Relaxed structures from a DFT study of Sb on Nb's site at the top of the slip by 1/2[1-11] on (110) in Nb (Im-3m)

They can include metastable forms and reference structures, such as a clean host or a free molecule. Learned potentials proposed many of the starting structures, and made any amorphous part.

A guest at one site (Nb107Sb), relaxed in r2SCAN with the slip held:
108
Lattice="7.6295 -5.3949 0 1.9074 10.7897 0 -1.4305 0 21.1812" pbc="T T T"
Nb 5.72 -4.043 1.065
Nb 1.916 -1.353 1.066
Nb 4.772 -1.35 1.073
Nb 7.619 -1.345 1.082
Nb 0.951 1.35 1.067
Nb 3.816 1.342 1.075
Nb 6.678 1.352 1.087
Nb 2.851 4.045 1.083
Nb 5.718 4.05 1.079
Nb 8.589 4.049 1.073
Nb 1.914 6.743 1.088
Nb 4.769 6.74 1.08
Nb 3.819 -2.702 3.41
Nb 6.674 -2.705 3.427
Nb 0.003 0 3.39
Nb 2.869 -0.012 3.418
Nb 5.723 -0.015 3.429
Nb 1.925 2.727 3.377
Nb 4.766 2.699 3.416
Nb 7.606 2.672 3.38
Nb 0.95 5.398 3.432
Nb 3.81 5.409 3.43
Nb 6.67 5.404 3.418
Nb 2.869 8.098 3.424
Nb 5.733 -4.039 5.741
Nb 1.902 -1.359 5.737
Nb 4.779 -1.355 5.749
Nb 3.838 1.341 5.726
Nb 1.01 1.377 5.659
Nb 8.531 4.019 5.651
Nb 5.692 4.056 5.729
Nb 7.636 -1.35 5.762
Nb 6.677 1.363 5.76
Nb 2.853 4.035 5.755
Nb 1.899 6.743 5.76
Nb 4.763 6.749 5.754
Sb 0 -0.013 7.959
Nb 3.819 -2.696 8.093
Nb 6.688 -2.64 8.116
Nb 2.918 -0.067 8.072
Nb 5.762 0.06 8.127
Nb 1.9 2.617 8.101
Nb 4.767 2.705 8.08
Nb 7.637 2.78 8.098
Nb 3.767 5.343 8.124
Nb 0.947 5.398 8.129
Nb 6.624 5.461 8.075
Nb 2.855 8.026 8.103
Nb 1.416 0.04 10.518
Nb 8.112 5.377 10.519
Nb 5.249 -2.711 10.598
Nb 4.265 -0.008 10.599
Nb 7.14 -0.012 10.629
Nb 3.347 2.719 10.603
Nb 6.205 2.666 10.603
Nb 0.477 2.773 10.636
Nb 2.399 5.399 10.626
Nb 5.274 5.39 10.596
Nb 1.429 8.023 10.626
Nb 4.278 8.108 10.589
Nb 6.189 -1.358 12.95
Nb 3.322 -1.34 12.92
Nb -0.486 1.334 12.915
Nb 5.24 1.348 12.941
Nb 2.385 1.351 12.94
Nb 4.308 4.045 12.939
Nb 7.152 4.044 12.94
Nb 6.207 6.739 12.925
Nb 3.347 6.754 12.949
Nb 2.384 9.457 12.91
Nb 1.435 4.047 12.956
Nb 0.48 6.738 12.958
Nb 5.24 -2.701 15.245
Nb 1.424 0.004 15.245
Nb 4.289 0.004 15.246
Nb 0.476 2.694 15.249
Nb 5.249 5.394 15.247
Nb 8.108 5.393 15.243
Nb 4.284 8.099 15.244
Nb 7.152 -0.003 15.264
Nb 3.346 2.695 15.258
Nb 6.204 2.698 15.258
Nb 2.385 5.39 15.263
Nb 1.433 8.096 15.252
Nb 3.338 -1.345 17.58
Nb 6.193 -1.345 17.592
Nb -0.477 1.351 17.589
Nb 2.385 1.352 17.59
Nb 5.247 1.352 17.601
Nb 1.425 4.044 17.598
Nb 4.293 4.045 17.602
Nb 7.156 4.042 17.592
Nb 0.478 6.741 17.602
Nb 3.338 6.739 17.594
Nb 6.2 6.741 17.586
Nb 2.386 9.44 17.588
Nb 5.243 -2.695 19.911
Nb 1.432 0.001 19.913
Nb 4.287 -0.001 19.926
Nb 7.149 0.002 19.928
Nb 0.471 2.699 19.924
Nb 3.335 2.696 19.93
Nb 6.204 2.699 19.93
Nb 2.386 5.397 19.933
Nb 5.247 5.391 19.92
Nb 8.109 5.394 19.917
Nb 1.437 8.09 19.922
Nb 4.293 8.089 19.918

A guest at one site (Nb107Sb), relaxed in r2SCAN with the slip held:
108
Lattice="7.6295 -5.3949 0 1.9074 10.7897 0 -1.4305 0 21.1812" pbc="T T T"
Nb 8.571 4.024 1.042
Nb 2.873 4.068 1.038
Nb 5.729 -4.043 1.09
Nb 7.625 -1.351 1.083
Nb 1.914 -1.346 1.089
Nb 4.768 -1.35 1.064
Nb 0.957 1.349 1.075
Nb 3.806 1.344 1.085
Nb 6.671 1.349 1.074
Nb 5.721 4.048 1.077
Nb 1.908 6.743 1.073
Nb 4.772 6.744 1.077
Nb 3.819 -2.696 3.422
Nb 6.688 -2.706 3.432
Nb -0.019 -0.035 3.36
Nb 2.85 0.011 3.434
Nb 5.718 -0.004 3.419
Nb 1.926 2.732 3.355
Nb 4.772 2.698 3.41
Nb 7.637 2.71 3.423
Nb 0.95 5.398 3.405
Nb 3.806 5.384 3.42
Nb 6.672 5.393 3.414
Nb 2.864 8.09 3.409
Nb 1.936 -1.399 5.74
Nb 4.769 -1.348 5.74
Nb 7.597 -1.298 5.74
Nb 3.884 1.344 5.746
Sb 0.956 1.354 5.733
Nb 6.707 1.378 5.738
Nb 2.839 4.005 5.749
Nb 5.722 4.047 5.735
Nb 1.91 6.741 5.734
Nb 4.739 6.713 5.74
Nb 5.653 -4.04 5.752
Nb 8.603 4.083 5.755
Nb 3.822 -2.682 8.079
Nb 6.683 -2.7 8.086
Nb -0.009 -0.062 8.137
Nb 2.852 0 8.081
Nb 5.718 -0.009 8.074
Nb 4.779 2.698 8.098
Nb 7.639 2.706 8.076
Nb 1.917 2.751 8.144
Nb 0.947 5.404 8.098
Nb 3.805 5.388 8.077
Nb 6.663 5.399 8.102
Nb 2.868 8.08 8.094
Nb 5.246 -2.699 10.585
Nb 1.421 -0.008 10.583
Nb 4.29 0.003 10.578
Nb 7.147 -0.002 10.591
Nb 0.478 2.708 10.59
Nb 3.359 2.702 10.627
Nb 6.201 2.695 10.59
Nb 2.388 5.386 10.588
Nb 5.249 5.394 10.591
Nb 8.087 5.394 10.628
Nb 1.427 8.098 10.585
Nb 4.299 8.093 10.589
Nb 3.338 -1.348 12.931
Nb 6.196 -1.343 12.933
Nb 2.377 1.339 12.944
Nb 5.239 1.348 12.935
Nb -0.475 1.356 12.945
Nb 1.43 4.047 12.934
Nb 7.153 4.041 12.942
Nb 4.293 4.052 12.943
Nb 0.478 6.742 12.931
Nb 3.341 6.743 12.931
Nb 6.206 6.747 12.939
Nb 2.386 9.436 12.937
Nb 4.289 0.001 15.25
Nb 7.149 0.006 15.242
Nb 2.383 5.394 15.247
Nb 4.294 8.088 15.245
Nb 5.245 -2.694 15.253
Nb 1.431 -0.006 15.252
Nb 0.474 2.701 15.251
Nb 3.337 2.699 15.252
Nb 6.2 2.699 15.252
Nb 5.247 5.395 15.255
Nb 8.111 5.393 15.252
Nb 1.433 8.087 15.251
Nb 3.339 -1.349 17.593
Nb 6.2 -1.346 17.582
Nb -0.479 1.345 17.594
Nb 5.24 1.344 17.591
Nb 2.382 1.351 17.584
Nb 1.428 4.049 17.587
Nb 4.291 4.049 17.591
Nb 7.155 4.044 17.592
Nb 0.476 6.741 17.583
Nb 3.343 6.749 17.591
Nb 6.201 6.745 17.59
Nb 2.387 9.435 17.591
Nb 5.247 -2.698 19.921
Nb 1.434 0 19.919
Nb 4.289 0.001 19.922
Nb 7.144 -0.002 19.92
Nb 0.478 2.697 19.917
Nb 3.338 2.696 19.921
Nb 6.199 2.7 19.922
Nb 2.382 5.393 19.922
Nb 5.247 5.401 19.924
Nb 8.109 5.393 19.921
Nb 1.433 8.089 19.925
Nb 4.293 8.094 19.927

A guest at one site (Nb107Sb), relaxed in r2SCAN with the slip held:
108
Lattice="7.6295 -5.3949 0 1.9074 10.7897 0 -1.4305 0 21.1812" pbc="T T T"
Nb 0.98 1.379 1.014
Nb 8.559 4.013 1.016
Nb 5.738 -4.05 1.087
Nb 4.764 -1.352 1.082
Nb 1.896 -1.347 1.087
Nb 7.627 -1.343 1.067
Nb 3.818 1.344 1.068
Nb 6.679 1.36 1.081
Nb 2.855 4.038 1.08
Nb 5.718 4.05 1.074
Nb 1.908 6.738 1.07
Nb 4.772 6.748 1.085
Nb 3.814 -2.698 3.421
Nb 6.664 -2.635 3.42
Sb -0.002 -0.002 3.398
Nb 2.922 -0.001 3.417
Nb 5.747 0.032 3.423
Nb 1.901 2.679 3.42
Nb 4.77 2.696 3.426
Nb 7.637 2.718 3.424
Nb 0.954 5.396 3.427
Nb 3.789 5.364 3.423
Nb 6.614 5.395 3.424
Nb 2.875 8.03 3.425
Nb 5.731 -4.052 5.732
Nb 4.779 -1.354 5.732
Nb 1.898 -1.343 5.737
Nb 6.681 1.36 5.744
Nb 2.855 4.033 5.743
Nb 4.76 6.748 5.735
Nb 7.637 -1.355 5.754
Nb 3.822 1.342 5.751
Nb 0.977 1.37 5.787
Nb 8.56 4.028 5.795
Nb 5.714 4.052 5.754
Nb 1.9 6.75 5.759
Nb 3.817 -2.697 8.088
Nb 6.687 -2.708 8.081
Nb 0 -0.001 8.09
Nb 2.864 -0.021 8.072
Nb 5.729 -0.01 8.087
Nb 1.937 2.695 8.126
Nb 4.768 2.696 8.094
Nb 7.597 2.704 8.127
Nb 0.952 5.398 8.094
Nb 3.812 5.405 8.087
Nb 6.674 5.416 8.073
Nb 2.848 8.099 8.082
Nb 5.241 -2.699 10.584
Nb 1.426 0.009 10.59
Nb 4.284 0.005 10.581
Nb 7.15 -0.007 10.594
Nb 0.467 2.699 10.598
Nb 3.34 2.707 10.601
Nb 6.202 2.684 10.601
Nb 2.388 5.398 10.591
Nb 5.253 5.39 10.583
Nb 8.106 5.389 10.59
Nb 1.443 8.092 10.601
Nb 4.29 8.096 10.579
Nb 3.335 -1.345 12.929
Nb 6.192 -1.344 12.932
Nb 2.379 1.35 12.932
Nb -0.483 1.351 12.934
Nb 5.246 1.351 12.931
Nb 1.429 4.045 12.938
Nb 4.293 4.047 12.933
Nb 7.16 4.043 12.937
Nb 0.483 6.738 12.94
Nb 3.343 6.74 12.93
Nb 6.197 6.743 12.93
Nb 2.389 9.439 12.934
Nb 5.24 -2.69 15.241
Nb 1.427 0.002 15.24
Nb 4.285 0.004 15.244
Nb 7.152 0.002 15.248
Nb 0.471 2.701 15.245
Nb 3.337 2.698 15.245
Nb 5.249 5.391 15.244
Nb 8.106 5.394 15.248
Nb 1.436 8.084 15.246
Nb 4.294 8.089 15.247
Nb 6.205 2.697 15.25
Nb 2.39 5.39 15.254
Nb 3.337 -1.348 17.587
Nb 6.187 -1.347 17.592
Nb -0.477 1.349 17.579
Nb 2.383 1.341 17.588
Nb 5.245 1.358 17.593
Nb 1.424 4.037 17.595
Nb 7.157 4.048 17.588
Nb 4.293 4.056 17.593
Nb 0.483 6.742 17.595
Nb 3.342 6.741 17.592
Nb 6.2 6.748 17.582
Nb 2.389 9.434 17.583
Nb 5.241 -2.701 19.93
Nb 1.427 -0.011 19.928
Nb 4.285 0.002 19.927
Nb 7.147 0.002 19.921
Nb 0.491 2.715 19.883
Nb 3.336 2.699 19.918
Nb 6.183 2.682 19.885
Nb 2.385 5.394 19.93
Nb 5.253 5.404 19.934
Nb 8.112 5.394 19.915
Nb 1.438 8.093 19.933
Nb 4.294 8.089 19.915

A guest at one site (Nb107Sb), relaxed in r2SCAN with the slip held:
108
Lattice="7.6295 -5.3949 0 1.9074 10.7897 0 -1.4305 0 21.1812" pbc="T T T"
Nb 5.652 -4.039 1.081
Nb 4.768 -1.348 1.081
Nb 7.611 -1.281 1.076
Sb 0.954 1.35 1.086
Nb 3.885 1.344 1.074
Nb 6.703 1.381 1.082
Nb 2.85 4.023 1.079
Nb 5.723 4.046 1.078
Nb 8.595 4.068 1.082
Nb 1.907 6.741 1.079
Nb 4.741 6.711 1.081
Nb 3.832 9.373 1.077
Nb 3.815 -2.691 3.423
Nb 6.684 -2.703 3.415
Nb 2.85 0.005 3.412
Nb 5.722 -0.004 3.42
Nb 4.775 2.697 3.431
Nb 7.637 2.705 3.424
Nb 0.951 5.395 3.434
Nb 3.809 5.386 3.421
Nb 6.673 5.4 3.435
Nb 2.862 8.089 3.435
Nb -0.025 -0.027 3.479
Nb 1.931 2.722 3.481
Nb 5.726 -4.04 5.737
Nb 7.623 -1.355 5.735
Nb 1.912 -1.344 5.736
Nb 0.951 1.349 5.748
Nb 3.814 1.347 5.733
Nb 6.672 1.347 5.739
Nb 5.724 4.048 5.749
Nb 1.907 6.741 5.747
Nb 4.772 6.744 5.739
Nb 4.767 -1.349 5.754
Nb 8.572 4.03 5.78
Nb 2.873 4.062 5.776
Nb 3.816 -2.696 8.091
Nb 6.677 -2.698 8.092
Nb 0.003 -0.006 8.094
Nb 2.862 0.001 8.089
Nb 5.716 0 8.089
Nb 1.907 2.702 8.092
Nb 4.769 2.696 8.088
Nb 7.632 2.706 8.086
Nb 0.94 5.4 8.086
Nb 3.813 5.388 8.087
Nb 6.675 5.395 8.091
Nb 2.873 8.086 8.087
Nb 5.245 -2.695 10.589
Nb 1.431 0 10.59
Nb 4.287 -0.001 10.59
Nb 7.152 0.002 10.585
Nb 0.475 2.702 10.589
Nb 3.34 2.698 10.589
Nb 6.198 2.696 10.588
Nb 2.386 5.395 10.584
Nb 5.249 5.394 10.589
Nb 8.11 5.395 10.593
Nb 1.429 8.091 10.587
Nb 4.291 8.088 10.587
Nb 3.337 -1.349 12.933
Nb 6.199 -1.347 12.927
Nb -0.478 1.349 12.935
Nb 2.382 1.35 12.925
Nb 5.241 1.346 12.929
Nb 1.43 4.048 12.927
Nb 4.293 4.047 12.929
Nb 7.155 4.043 12.932
Nb 0.476 6.742 12.926
Nb 3.342 6.747 12.931
Nb 6.201 6.743 12.927
Nb 2.384 9.439 12.928
Nb 5.246 -2.698 15.244
Nb 1.432 -0.002 15.241
Nb 4.291 0.001 15.244
Nb 7.144 0 15.245
Nb 0.477 2.7 15.241
Nb 3.338 2.695 15.244
Nb 6.199 2.702 15.247
Nb 2.382 5.391 15.245
Nb 5.247 5.401 15.246
Nb 8.109 5.393 15.244
Nb 1.435 8.09 15.247
Nb 4.293 8.091 15.246
Nb 1.442 4.064 17.549
Nb 3.34 -1.35 17.576
Nb 6.194 -1.352 17.598
Nb -0.473 1.348 17.585
Nb 2.377 1.341 17.598
Nb 5.238 1.351 17.591
Nb 4.29 4.047 17.582
Nb 7.14 4.027 17.553
Nb 0.475 6.744 17.581
Nb 3.34 6.744 17.59
Nb 6.207 6.749 17.6
Nb 2.391 9.446 17.597
Nb 5.256 -2.702 19.936
Nb 1.422 0.003 19.935
Nb 4.29 -0.005 19.926
Nb 7.151 0.004 19.908
Nb 0.501 2.722 19.869
Nb 3.342 2.694 19.911
Nb 6.202 2.708 19.926
Nb 2.378 5.387 19.924
Nb 5.239 5.398 19.915
Nb 8.083 5.368 19.867
Nb 1.432 8.091 19.911
Nb 4.294 8.097 19.928

A guest at one site (Nb107Sb), relaxed in r2SCAN with the slip held:
108
Lattice="7.6295 -5.3949 0 1.9074 10.7897 0 -1.4305 0 21.1812" pbc="T T T"
Nb 5.725 -4.04 1.082
Nb 1.882 -1.374 1.136
Nb 7.627 -1.356 1.077
Nb 4.758 -1.343 1.07
Nb 0.964 1.345 1.067
Nb 6.683 1.343 1.092
Nb 3.84 1.376 1.138
Nb 5.715 4.032 1.082
Nb 8.576 4.05 1.095
Nb 2.858 4.05 1.092
Nb 4.771 6.741 1.096
Nb 1.915 6.756 1.083
Nb 3.818 -2.692 3.417
Nb 6.676 -2.698 3.436
Nb 0.006 0.006 3.417
Nb 2.858 0 3.428
Nb 5.716 -0.008 3.414
Nb 1.903 2.695 3.416
Nb 7.63 2.695 3.434
Nb 0.951 5.394 3.422
Nb 3.816 5.396 3.43
Nb 6.681 5.395 3.425
Nb 4.779 2.715 3.46
Nb 2.85 8.076 3.461
Nb 5.723 -4.049 5.746
Nb 1.908 -1.347 5.748
Nb 4.768 -1.35 5.744
Nb 7.628 -1.349 5.741
Nb 3.812 1.349 5.746
Nb 6.675 1.342 5.742
Nb 0.95 1.351 5.746
Nb 2.856 4.048 5.74
Nb 5.722 4.042 5.742
Nb 8.583 4.049 5.746
Nb 1.911 6.748 5.743
Nb 4.778 6.745 5.744
Nb 3.817 -2.698 8.09
Nb 6.674 -2.697 8.083
Nb 0.003 -0.003 8.092
Nb 2.861 0.001 8.085
Nb 5.722 0.004 8.086
Nb 1.904 2.7 8.086
Nb 4.764 2.697 8.085
Nb 7.628 2.697 8.089
Nb 0.952 5.396 8.083
Nb 3.816 5.395 8.088
Nb 6.68 5.393 8.088
Nb 2.864 8.09 8.087
Nb 5.247 -2.698 10.588
Nb 1.43 -0.001 10.586
Nb 4.289 0.003 10.579
Nb 7.149 0.002 10.583
Nb 0.475 2.698 10.581
Nb 3.335 2.7 10.584
Nb 6.201 2.698 10.582
Nb 2.383 5.395 10.583
Nb 5.247 5.394 10.588
Nb 8.107 5.391 10.585
Nb 1.435 8.093 10.586
Nb 4.295 8.09 10.585
Nb 3.341 -1.351 12.925
Nb 6.198 -1.346 12.925
Nb -0.476 1.35 12.927
Nb 2.384 1.347 12.923
Nb 5.246 1.346 12.925
Nb 1.421 4.045 12.927
Nb 4.288 4.042 12.928
Nb 7.153 4.053 12.929
Nb 0.477 6.748 12.929
Nb 3.343 6.742 12.93
Nb 6.201 6.743 12.929
Nb 2.387 9.441 12.925
Nb 5.245 -2.697 15.235
Nb 1.434 0 15.243
Nb 7.148 0 15.246
Nb 3.349 2.714 15.21
Nb 6.198 2.7 15.237
Nb 2.383 5.394 15.241
Nb 5.248 5.395 15.249
Nb 1.419 8.075 15.211
Nb 4.286 -0.006 15.254
Nb 0.473 2.692 15.254
Nb 8.113 5.403 15.257
Nb 4.296 8.095 15.255
Nb 2.409 1.374 17.534
Nb 2.359 9.413 17.533
Nb 6.196 -1.354 17.589
Nb 3.328 -1.345 17.604
Nb -0.466 1.343 17.601
Nb 5.252 1.345 17.576
Nb 1.428 4.049 17.575
Nb 4.284 4.034 17.588
Nb 7.146 4.052 17.579
Nb 3.341 6.739 17.579
Nb 0.484 6.758 17.589
Nb 6.201 6.751 17.594
Nb 5.245 -2.697 19.926
Sb 1.431 0 19.926
Nb 4.364 -0.002 19.923
Nb 7.18 0.032 19.923
Nb 3.326 2.674 19.924
Nb 6.199 2.697 19.926
Nb 0.458 2.767 19.924
Nb 2.384 5.395 19.926
Nb 5.217 5.362 19.929
Nb 8.034 5.397 19.929
Nb 4.311 8.023 19.928
Nb 1.443 8.116 19.928
